Relaxed structures from a DFT study of Au substituting for Si at the Σ7 (321)[-111] symmetric tilt grain boundary in diamond-cubic Si

They can include metastable forms and reference structures, such as a clean host or a free molecule. Learned potentials proposed many of the starting structures, and made any amorphous part.

A periodic cell (AuSi251, net moment 1 μB), relaxed in r2SCAN:
252
Lattice="12.5729 -5.8805 0 3.1432 11.7609 0 0 0 30.6674" pbc="T T T"
Si 12.965 4.115 0.149
Si 6.676 -1.77 0.157
Si 3.534 4.109 0.155
Si 5.881 0.256 0.955
Si 2.737 6.134 0.953
Si 12.166 6.137 0.954
Si 3.56 0.431 1.091
Si 12.989 0.434 1.093
Si 9.845 6.313 1.091
Si 13.012 -3.33 1.233
Si 9.869 2.553 1.233
Si 6.726 8.431 1.234
Si 2.775 2.528 1.686
Si 12.207 2.534 1.677
Si 9.062 8.409 1.688
Si 9.792 -1.368 2.039
Si 6.649 4.511 2.038
Si 3.508 10.393 2.033
Si 12.124 -1.376 2.207
Si 8.981 4.505 2.21
Si 5.84 10.385 2.208
Si 12.256 -5.071 2.73
Si 9.113 0.811 2.732
Si 5.97 6.69 2.733
Si 6.789 0.829 2.988
Si 3.645 6.708 2.985
Si 13.074 6.711 2.988
Si 9.047 -2.957 3.618
Si 5.903 2.923 3.617
Si 2.764 8.804 3.609
Si 6.7 -2.925 3.811
Si 3.556 2.955 3.808
Si 12.989 2.965 3.795
Si 3.561 -0.876 4.367
Si 12.988 -0.878 4.366
Si 5.93 -0.816 4.442
Si 9.844 5.004 4.37
Si 2.785 5.063 4.437
Si 12.214 5.067 4.442
Si 0.436 1.23 4.991
Si 9.868 1.234 4.994
Si 6.724 7.112 4.996
Si 12.207 1.222 5.127
Si 2.776 1.214 5.153
Si 9.062 7.095 5.157
Si 12.222 -2.568 5.801
Si 9.861 -2.521 5.786
Si 9.078 3.316 5.804
Si 6.718 3.36 5.785
Si 3.583 9.244 5.773
Si 5.944 9.2 5.804
Si 9.074 -0.426 6.511
Si 5.928 5.453 6.511
Si 15.359 5.45 6.504
Si 6.717 -0.401 6.599
Si 3.569 5.478 6.594
Si 13 5.481 6.601
Si 9.066 -4.171 7.277
Si 3.567 1.655 7.324
Si 5.923 1.707 7.273
Si 13.004 1.671 7.285
Si 9.854 7.535 7.33
Si 2.787 7.594 7.255
Si 5.949 -2.099 8.032
Si 13.003 -2.143 7.988
Si 9.861 3.743 7.989
Si 2.784 3.778 8.017
Si 12.216 3.778 8.019
Si 6.736 9.632 7.989
Si 0.426 -0.034 8.713
Si 9.864 -0.026 8.722
Si 12.222 -0.033 8.691
Si 6.713 5.851 8.723
Si 2.788 -0.048 8.754
Si 9.074 5.829 8.757
Si 12.205 -3.828 9.427
Si 9.851 -3.746 9.45
Si 6.708 2.135 9.444
Si 9.068 2.064 9.43
Si 3.585 8.033 9.418
Si 5.94 7.953 9.422
Si 6.738 -1.662 10.216
Si 3.561 4.218 10.195
Si 5.91 4.208 10.246
Si 12.992 4.218 10.2
Si 2.771 10.091 10.243
Si 9.098 -1.664 10.273
Si 13.038 0.419 10.835
Si 3.585 0.373 10.932
Si 5.942 0.472 10.903
Si 9.863 6.242 10.94
Si 2.82 6.377 10.868
Si 12.223 6.351 10.906
Si 12.976 -3.419 11.605
Si 2.764 2.475 11.565
Si 9.836 2.462 11.606
Si 12.212 2.477 11.576
Si 6.716 8.365 11.593
Si 9.086 8.358 11.586
Si 12.256 -1.278 12.213
Si 5.871 10.433 12.344
Si 9.009 4.535 12.357
Si 9.908 -1.239 12.518
Si 6.676 4.619 12.482
Si 3.542 10.527 12.474
Si 3.623 6.887 13.042
Si 6.685 0.951 13.092
Si 13.014 6.796 13.087
Si 12.223 -5.007 13.212
Si 9.066 0.874 13.182
Si 5.974 6.762 13.157
Si 6.876 -2.982 13.682
Si 13.144 2.857 13.684
Si 3.558 2.959 13.695
Si 9.164 -2.899 14.066
Si 5.886 3.018 14.055
Si 2.69 5.104 14.137
Si 2.853 8.898 14.051
Si 5.901 -0.941 14.18
Si 12.196 4.916 14.185
Au 12.984 -1.724 14.445
Si 3.631 -1.646 14.456
Si 9.927 4.211 14.464
Si 9.889 1.905 15.172
Si 6.739 7.809 15.163
Si 12.858 -4.011 15.293
Si 12.203 1.681 15.469
Si 2.628 1.81 15.508
Si 9.052 7.657 15.481
Si 3.514 -0.218 16.266
Si 9.827 5.62 16.285
Si 5.846 -0.423 16.421
Si 13.054 -0.308 16.374
Si 2.786 5.448 16.409
Si 12.145 5.407 16.433
Si 8.993 -2.569 16.573
Si 5.843 3.32 16.57
Si 2.696 9.21 16.571
Si 6.649 -2.521 17.019
Si 3.516 3.336 17.019
Si 12.932 3.296 17.015
Si 9.076 1.354 17.373
Si 5.929 7.253 17.369
Si 12.161 -4.588 17.461
Si 6.743 1.369 17.537
Si 3.595 7.273 17.55
Si 9.838 -4.541 17.575
Si 9.759 -0.825 18.069
Si 6.595 5.069 18.068
Si 3.449 10.906 18.122
Si 2.639 -0.825 18.313
Si 8.921 5.046 18.322
Si 12.082 -0.859 18.368
Si 6.672 8.844 18.949
Si 12.947 -2.958 18.981
Si 9.81 2.95 18.952
Si 2.723 2.927 19.144
Si 12.157 2.907 19.147
Si 9.018 8.804 19.143
Si 5.875 0.878 19.7
Si 12.134 6.742 19.73
Si 2.73 6.753 19.71
Si 3.502 0.818 19.77
Si 12.935 0.808 19.801
Si 9.77 6.691 19.786
Si 8.999 -1.235 20.334
Si 5.848 4.649 20.334
Si 15.276 4.623 20.371
Si 6.658 -1.214 20.487
Si 3.509 4.662 20.495
Si 12.935 4.651 20.497
Si 12.139 -3.371 21.147
Si 9.777 -3.322 21.146
Si 8.999 2.52 21.123
Si 6.638 2.565 21.138
Si 5.858 8.405 21.12
Si 3.498 8.428 21.16
Si 0.359 0.418 21.866
Si 2.72 0.406 21.933
Si 9.789 0.427 21.852
Si 6.638 6.31 21.853
Si 8.995 6.283 21.945
Si 12.147 0.4 21.957
Si 12.935 -1.711 22.624
Si 9.79 4.173 22.613
Si 6.654 10.058 22.608
Si 5.867 -1.65 22.661
Si 2.718 4.227 22.668
Si 12.145 4.222 22.669
Si 8.996 -3.74 23.332
Si 5.856 2.142 23.325
Si 2.712 8.011 23.341
Si 3.501 2.106 23.36
Si 12.93 2.105 23.373
Si 9.785 7.988 23.362
Si 9.004 0.035 24.065
Si 6.643 0.055 24.09
Si 3.497 5.927 24.102
Si 5.857 5.916 24.066
Si 12.928 5.933 24.091
Si 15.29 5.911 24.075
Si 9.791 -2.06 24.771
Si 12.149 -2.132 24.792
Si 6.648 3.821 24.767
Si 9.006 3.75 24.784
Si 5.867 9.632 24.78
Si 3.508 9.697 24.772
Si 2.723 1.673 25.542
Si 12.151 1.673 25.55
Si 9.008 7.556 25.542
Si 12.946 -4.204 25.595
Si 9.802 1.679 25.59
Si 6.659 7.56 25.588
Si 3.487 -0.466 26.24
Si 12.914 -0.467 26.248
Si 9.772 5.415 26.24
Si 5.845 -0.362 26.267
Si 2.699 5.513 26.276
Si 12.13 5.518 26.268
Si 6.647 -2.464 26.922
Si 9.017 -2.461 26.943
Si 3.504 3.412 26.923
Si 5.874 3.419 26.94
Si 12.934 3.416 26.922
Si 2.732 9.297 26.943
Si 9.838 -4.542 27.683
Si 6.696 1.339 27.683
Si 3.552 7.217 27.685
Si 12.164 -4.614 27.822
Si 9.021 1.268 27.82
Si 5.878 7.148 27.819
Si 2.696 -0.926 28.419
Si 12.123 -0.925 28.426
Si 8.981 4.957 28.419
Si 9.765 -0.858 28.51
Si 6.623 5.022 28.507
Si 3.481 10.901 28.508
Si 2.575 2.998 29.02
Si 12.005 3.002 29.017
Si 8.862 8.882 29.02
Si 12.866 -2.977 29.395
Si 9.722 2.906 29.392
Si 6.579 8.784 29.392
Si 3.521 0.944 29.516
Si 12.949 0.947 29.517
Si 9.806 6.827 29.516
Si 5.791 1.658 29.792
Si 2.647 7.538 29.794
Si 12.076 7.539 29.793
Si 8.985 -1.918 30.502
Si 5.843 3.962 30.501
Si 2.7 9.843 30.499

A periodic cell (AuSi251, net moment 1 μB), relaxed in r2SCAN:
252
Lattice="12.5729 -5.8805 0 3.1432 11.7609 0 0 0 30.6674" pbc="T T T"
Si 12.96 4.113 0.148
Si 6.672 -1.77 0.156
Si 3.531 4.108 0.157
Si 5.875 0.255 0.956
Si 2.731 6.133 0.956
Si 12.162 6.136 0.952
Si 3.555 0.432 1.096
Si 12.983 0.437 1.087
Si 9.84 6.313 1.091
Si 13.008 -3.329 1.232
Si 9.864 2.553 1.23
Si 6.721 8.432 1.234
Si 2.771 2.53 1.689
Si 12.2 2.534 1.678
Si 9.056 8.409 1.686
Si 9.785 -1.367 2.035
Si 6.644 4.512 2.039
Si 3.502 10.393 2.037
Si 12.117 -1.373 2.196
Si 8.976 4.505 2.208
Si 5.833 10.385 2.21
Si 12.25 -5.07 2.729
Si 9.107 0.812 2.73
Si 5.963 6.691 2.732
Si 6.782 0.831 2.989
Si 3.639 6.709 2.988
Si 13.068 6.712 2.986
Si 9.038 -2.955 3.612
Si 5.897 2.925 3.618
Si 2.754 8.803 3.611
Si 6.692 -2.923 3.808
Si 3.55 2.959 3.812
Si 12.98 2.964 3.797
Si 12.98 -0.868 4.349
Si 3.552 -0.874 4.369
Si 5.922 -0.814 4.441
Si 9.837 5.005 4.367
Si 2.777 5.068 4.443
Si 12.207 5.068 4.438
Si 0.43 1.235 4.989
Si 9.858 1.236 4.992
Si 6.714 7.115 4.995
Si 12.198 1.223 5.134
Si 2.769 1.217 5.154
Si 9.052 7.096 5.151
Si 12.213 -2.555 5.775
Si 9.852 -2.516 5.778
Si 9.071 3.319 5.802
Si 6.71 3.364 5.786
Si 3.569 9.243 5.776
Si 5.929 9.2 5.802
Si 9.064 -0.423 6.508
Si 5.918 5.457 6.51
Si 15.35 5.453 6.5
Si 6.705 -0.398 6.599
Si 3.561 5.486 6.604
Si 12.991 5.484 6.596
Si 9.052 -4.168 7.264
Si 3.56 1.661 7.326
Si 5.916 1.711 7.275
Si 12.992 1.671 7.299
Si 9.841 7.537 7.322
Si 2.775 7.601 7.273
Si 12.999 -2.119 7.947
Si 5.922 -2.1 8.021
Si 9.853 3.748 7.989
Si 2.779 3.783 8.025
Si 12.209 3.783 8.017
Si 6.712 9.632 7.988
Si 0.419 -0.024 8.707
Si 9.852 -0.024 8.718
Si 12.214 -0.033 8.712
Si 9.057 5.833 8.748
Si 6.698 5.856 8.723
Si 2.781 -0.042 8.753
Si 12.198 -3.802 9.361
Si 9.84 -3.74 9.431
Si 6.702 2.139 9.446
Si 9.062 2.067 9.428
Si 3.561 8.039 9.446
Si 5.919 7.956 9.429
Si 6.706 -1.661 10.198
Si 9.055 -1.667 10.245
Si 3.557 4.22 10.211
Si 12.987 4.225 10.198
Si 5.907 4.213 10.251
Si 2.766 10.118 10.259
Si 3.573 0.381 10.934
Si 13.016 0.404 10.874
Si 5.934 0.475 10.902
Si 9.846 6.25 10.927
Si 2.803 6.37 10.899
Si 12.201 6.356 10.881
Si 12.961 -3.379 11.512
Si 2.76 2.482 11.588
Si 9.838 2.465 11.601
Si 12.211 2.483 11.574
Si 6.702 8.37 11.597
Si 9.068 8.365 11.581
Si 12.159 -1.296 12.249
Si 5.859 10.443 12.348
Si 9.014 4.541 12.352
Si 9.837 -1.264 12.479
Si 6.686 4.623 12.485
Si 3.531 10.579 12.504
Si 12.178 -4.903 13.094
Si 6.726 0.929 13.083
Si 12.979 6.807 13.064
Si 3.631 6.876 13.064
Si 9.086 0.86 13.167
Si 5.975 6.768 13.164
Si 6.843 -2.983 13.686
Si 3.676 2.902 13.702
Si 13.147 2.863 13.68
Si 9.128 -2.904 14.056
Si 5.972 2.976 14.051
Si 2.856 8.907 14.064
Si 5.889 -0.934 14.184
Si 12.2 4.92 14.177
Si 2.827 5.013 14.158
Si 13.179 -1.644 14.283
Si 3.617 -1.627 14.466
Si 9.932 4.212 14.46
Au 12.894 -3.898 15.242
Si 9.885 1.9 15.163
Si 6.729 7.819 15.173
Si 12.197 1.698 15.465
Si 9.039 7.653 15.489
Si 2.711 1.892 15.584
Si 12.991 -0.369 16.25
Si 3.472 -0.205 16.287
Si 9.845 5.624 16.287
Si 5.827 -0.421 16.425
Si 2.742 5.445 16.417
Si 12.167 5.416 16.424
Si 9.001 -2.588 16.575
Si 5.881 3.326 16.574
Si 2.703 9.205 16.589
Si 6.648 -2.524 17.02
Si 12.94 3.3 17.011
Si 3.564 3.398 17.095
Si 9.075 1.342 17.368
Si 5.918 7.244 17.373
Si 12.274 -4.624 17.468
Si 6.738 1.362 17.548
Si 9.922 -4.551 17.551
Si 3.581 7.252 17.552
Si 9.759 -0.838 18.065
Si 6.619 5.072 18.075
Si 3.458 10.876 18.166
Si 12.085 -0.887 18.311
Si 2.647 -0.845 18.343
Si 8.945 5.046 18.325
Si 9.815 2.941 18.948
Si 12.954 -2.972 19.001
Si 6.681 8.823 18.957
Si 12.164 2.896 19.141
Si 9.028 8.791 19.145
Si 2.73 2.919 19.185
Si 5.881 0.87 19.713
Si 2.731 6.742 19.716
Si 12.175 6.737 19.709
Si 3.512 0.806 19.789
Si 12.934 0.782 19.764
Si 9.805 6.686 19.784
Si 9.005 -1.248 20.332
Si 5.86 4.645 20.339
Si 15.283 4.6 20.399
Si 6.664 -1.225 20.49
Si 12.942 4.639 20.496
Si 3.521 4.661 20.516
Si 9.792 -3.331 21.146
Si 9.007 2.512 21.122
Si 6.647 2.56 21.145
Si 5.863 8.392 21.129
Si 12.152 -3.368 21.166
Si 3.502 8.408 21.177
Si 9.794 0.417 21.848
Si 0.364 0.413 21.875
Si 2.725 0.395 21.949
Si 12.153 0.388 21.933
Si 6.655 6.302 21.857
Si 9.013 6.277 21.942
Si 12.944 -1.71 22.637
Si 9.798 4.165 22.613
Si 6.659 10.047 22.616
Si 5.872 -1.659 22.664
Si 2.727 4.224 22.685
Si 12.152 4.215 22.668
Si 9.003 -3.747 23.33
Si 5.861 2.137 23.331
Si 3.507 2.099 23.369
Si 12.934 2.092 23.359
Si 2.716 7.997 23.353
Si 9.794 7.981 23.365
Si 6.648 0.049 24.091
Si 9.009 0.028 24.063
Si 3.507 5.921 24.117
Si 5.867 5.91 24.071
Si 12.933 5.926 24.091
Si 15.295 5.906 24.082
Si 9.796 -2.066 24.77
Si 12.154 -2.133 24.8
Si 9.011 3.745 24.784
Si 6.653 3.815 24.772
Si 5.87 9.624 24.786
Si 3.51 9.691 24.777
Si 2.726 1.668 25.549
Si 12.154 1.666 25.541
Si 9.013 7.551 25.544
Si 12.949 -4.207 25.599
Si 9.805 1.673 25.588
Si 6.665 7.555 25.593
Si 3.489 -0.471 26.244
Si 9.775 5.41 26.241
Si 12.918 -0.469 26.253
Si 5.847 -0.366 26.268
Si 2.703 5.508 26.287
Si 12.133 5.514 26.268
Si 6.65 -2.468 26.922
Si 9.019 -2.464 26.942
Si 3.507 3.407 26.93
Si 5.877 3.415 26.944
Si 12.936 3.411 26.916
Si 2.733 9.293 26.947
Si 9.839 -4.545 27.683
Si 6.697 1.334 27.685
Si 3.555 7.214 27.692
Si 12.164 -4.617 27.825
Si 9.022 1.264 27.818
Si 5.88 7.144 27.822
Si 2.695 -0.928 28.423
Si 12.124 -0.925 28.429
Si 8.981 4.954 28.42
Si 9.766 -0.86 28.509
Si 6.623 5.019 28.51
Si 3.48 10.899 28.511
Si 2.574 2.995 29.024
Si 12.004 3.002 29.013
Si 8.86 8.881 29.019
Si 12.864 -2.979 29.396
Si 9.722 2.903 29.39
Si 6.578 8.782 29.394
Si 3.519 0.941 29.52
Si 12.951 0.95 29.514
Si 9.805 6.826 29.515
Si 5.789 1.655 29.794
Si 2.648 7.538 29.798
Si 12.074 7.539 29.792
Si 8.98 -1.918 30.5
Si 5.839 3.96 30.502
Si 2.697 9.842 30.502

A periodic cell (AuSi251, net moment 1 μB), relaxed in r2SCAN:
252
Lattice="12.5729 -5.8805 0 3.1432 11.7609 0 0 0 30.6674" pbc="T T T"
Si 6.677 -1.776 0.16
Si 3.535 4.104 0.162
Si 12.965 4.102 0.164
Si 5.878 0.25 0.955
Si 2.735 6.129 0.957
Si 12.166 6.128 0.958
Si 3.555 0.422 1.093
Si 12.986 0.421 1.093
Si 9.844 6.303 1.093
Si 13.012 -3.343 1.243
Si 9.868 2.54 1.237
Si 6.723 8.418 1.231
Si 2.776 2.52 1.692
Si 12.205 2.517 1.694
Si 9.059 8.399 1.687
Si 9.791 -1.383 2.046
Si 6.648 4.496 2.042
Si 3.503 10.368 2.064
Si 12.124 -1.389 2.215
Si 8.981 4.493 2.212
Si 5.836 10.369 2.209
Si 12.254 -5.091 2.745
Si 9.111 0.795 2.741
Si 5.966 6.673 2.734
Si 6.783 0.81 2.995
Si 3.64 6.689 2.996
Si 13.071 6.689 2.998
Si 9.041 -2.977 3.621
Si 5.902 2.905 3.623
Si 2.757 8.774 3.655
Si 6.694 -2.945 3.813
Si 3.554 2.936 3.818
Si 12.981 2.93 3.821
Si 3.55 -0.91 4.371
Si 12.984 -0.903 4.379
Si 5.92 -0.839 4.447
Si 9.842 4.98 4.376
Si 2.781 5.045 4.452
Si 12.212 5.04 4.452
Si 0.432 1.196 5.012
Si 9.863 1.207 5.008
Si 6.715 7.082 4.999
Si 2.773 1.181 5.149
Si 12.205 1.188 5.17
Si 9.055 7.071 5.157
Si 12.214 -2.597 5.808
Si 9.853 -2.549 5.79
Si 6.715 3.334 5.793
Si 9.077 3.292 5.813
Si 3.565 9.189 5.843
Si 5.925 9.161 5.81
Si 9.06 -0.456 6.516
Si 5.924 5.424 6.521
Si 15.355 5.414 6.535
Si 6.701 -0.433 6.608
Si 3.564 5.445 6.616
Si 12.996 5.445 6.614
Si 9.057 -4.204 7.276
Si 3.565 1.604 7.318
Si 12.996 1.617 7.349
Si 5.923 1.681 7.283
Si 9.845 7.507 7.329
Si 2.78 7.531 7.369
Si 12.993 -2.183 7.996
Si 5.912 -2.137 8.028
Si 2.775 3.719 7.999
Si 9.864 3.717 8
Si 12.218 3.743 8.042
Si 6.699 9.573 7.996
Si 2.781 -0.098 8.745
Si 9.847 -0.058 8.726
Si 6.708 5.819 8.734
Si 0.421 -0.091 8.753
Si 12.204 -0.092 8.76
Si 9.069 5.804 8.76
Si 12.195 -3.866 9.432
Si 9.84 -3.777 9.445
Si 9.079 2.039 9.444
Si 6.718 2.114 9.453
Si 5.917 7.902 9.462
Si 3.559 7.911 9.595
Si 6.706 -1.686 10.198
Si 9.047 -1.698 10.242
Si 3.561 4.113 10.172
Si 12.999 4.179 10.223
Si 5.912 4.181 10.26
Si 2.774 10.031 10.305
Si 3.59 0.312 10.913
Si 12.989 0.319 10.944
Si 5.946 0.452 10.903
Si 9.867 6.231 10.936
Si 12.225 6.323 10.908
Si 2.765 6.148 11.019
Si 2.759 2.394 11.538
Si 12.963 -3.427 11.596
Si 12.248 2.445 11.621
Si 9.864 2.453 11.617
Si 6.726 8.344 11.61
Si 9.088 8.344 11.588
Si 12.115 -1.361 12.343
Si 9.01 4.533 12.344
Si 5.882 10.413 12.348
Si 9.799 -1.274 12.476
Si 6.674 4.652 12.488
Si 3.56 10.518 12.518
Si 6.725 0.943 13.082
Si 13.012 6.802 13.084
Si 12.224 -5.013 13.166
Si 9.085 0.863 13.177
Au 3.541 6.845 13.22
Si 5.975 6.801 13.191
Si 3.681 2.823 13.625
Si 6.856 -2.988 13.689
Si 13.219 2.877 13.71
Si 5.962 3.003 14.036
Si 2.583 4.82 14.01
Si 9.133 -2.903 14.062
Si 5.913 -0.929 14.182
Si 12.205 4.929 14.181
Si 2.925 8.996 14.207
Si 12.94 -1.726 14.484
Si 3.648 -1.641 14.459
Si 9.924 4.232 14.452
Si 12.974 -4.002 15.185
Si 9.874 1.935 15.163
Si 6.77 7.823 15.17
Si 2.722 1.787 15.47
Si 12.183 1.8 15.488
Si 9.063 7.675 15.505
Si 12.976 -0.232 16.244
Si 2.731 5.56 16.244
Si 3.54 -0.23 16.282
Si 9.848 5.64 16.28
Si 5.866 -0.409 16.425
Si 12.165 5.465 16.421
Si 5.843 3.362 16.54
Si 9.003 -2.524 16.567
Si 2.698 9.313 16.63
Si 3.499 3.44 16.923
Si 6.671 -2.498 17.027
Si 12.935 3.373 17.042
Si 12.196 -4.493 17.401
Si 9.066 1.399 17.368
Si 5.926 7.284 17.356
Si 6.73 1.408 17.529
Si 3.589 7.305 17.494
Si 9.868 -4.485 17.551
Si 9.768 -0.777 18.055
Si 6.602 5.103 18.051
Si 3.459 11.001 18.136
Si 2.646 -0.792 18.326
Si 12.1 -0.789 18.307
Si 8.93 5.079 18.316
Si 12.959 -2.883 18.946
Si 6.67 8.869 18.945
Si 9.806 2.985 18.955
Si 2.736 3.001 19.076
Si 9.018 8.834 19.142
Si 12.151 2.958 19.158
Si 3.509 0.884 19.74
Si 5.878 0.916 19.694
Si 2.735 6.788 19.67
Si 12.153 6.785 19.711
Si 12.939 0.852 19.774
Si 9.784 6.724 19.776
Si 9.005 -1.199 20.321
Si 5.855 4.681 20.319
Si 15.281 4.685 20.371
Si 6.661 -1.18 20.478
Si 3.515 4.704 20.47
Si 12.939 4.697 20.501
Si 9.785 -3.284 21.136
Si 12.148 -3.326 21.118
Si 8.998 2.55 21.123
Si 6.639 2.598 21.136
Si 5.862 8.433 21.114
Si 3.501 8.468 21.126
Si 9.793 0.456 21.846
Si 6.647 6.338 21.843
Si 12.153 0.431 21.933
Si 0.364 0.468 21.865
Si 2.725 0.455 21.91
Si 9.005 6.31 21.936
Si 12.941 -1.678 22.609
Si 9.795 4.201 22.612
Si 2.724 4.256 22.646
Si 6.657 10.099 22.589
Si 5.871 -1.622 22.652
Si 12.15 4.254 22.669
Si 9.003 -3.714 23.323
Si 5.859 2.167 23.323
Si 2.717 8.04 23.316
Si 3.505 2.137 23.354
Si 12.935 2.13 23.359
Si 9.791 8.015 23.355
Si 6.647 0.078 24.086
Si 9.009 0.056 24.06
Si 5.863 5.937 24.056
Si 15.295 5.942 24.072
Si 3.502 5.954 24.084
Si 12.933 5.96 24.092
Si 12.155 -2.111 24.78
Si 9.796 -2.039 24.767
Si 6.652 3.843 24.766
Si 9.01 3.77 24.781
Si 3.511 9.721 24.76
Si 5.871 9.66 24.764
Si 2.726 1.694 25.536
Si 12.157 1.69 25.54
Si 9.013 7.574 25.535
Si 12.95 -4.182 25.596
Si 9.807 1.696 25.587
Si 6.663 7.583 25.575
Si 12.918 -0.451 26.241
Si 3.489 -0.448 26.235
Si 9.775 5.432 26.239
Si 5.848 -0.348 26.264
Si 2.704 5.53 26.263
Si 12.134 5.533 26.269
Si 6.651 -2.451 26.919
Si 9.022 -2.45 26.94
Si 3.507 3.429 26.921
Si 5.878 3.431 26.939
Si 12.938 3.429 26.921
Si 2.737 9.31 26.938
Si 9.842 -4.531 27.685
Si 6.699 1.349 27.681
Si 3.555 7.228 27.679
Si 12.168 -4.608 27.825
Si 9.025 1.274 27.817
Si 5.882 7.158 27.808
Si 2.698 -0.919 28.416
Si 12.127 -0.922 28.42
Si 8.985 4.961 28.418
Si 9.768 -0.853 28.512
Si 6.626 5.031 28.508
Si 3.483 10.906 28.517
Si 2.578 3.003 29.02
Si 12.011 3.002 29.02
Si 8.867 8.883 29.018
Si 12.869 -2.975 29.398
Si 9.727 2.907 29.392
Si 6.583 8.787 29.387
Si 3.523 0.946 29.518
Si 12.953 0.945 29.518
Si 9.81 6.827 29.518
Si 5.793 1.657 29.794
Si 2.651 7.534 29.794
Si 12.081 7.537 29.798
Si 8.987 -1.92 30.505
Si 5.844 3.962 30.501
Si 2.702 9.834 30.514
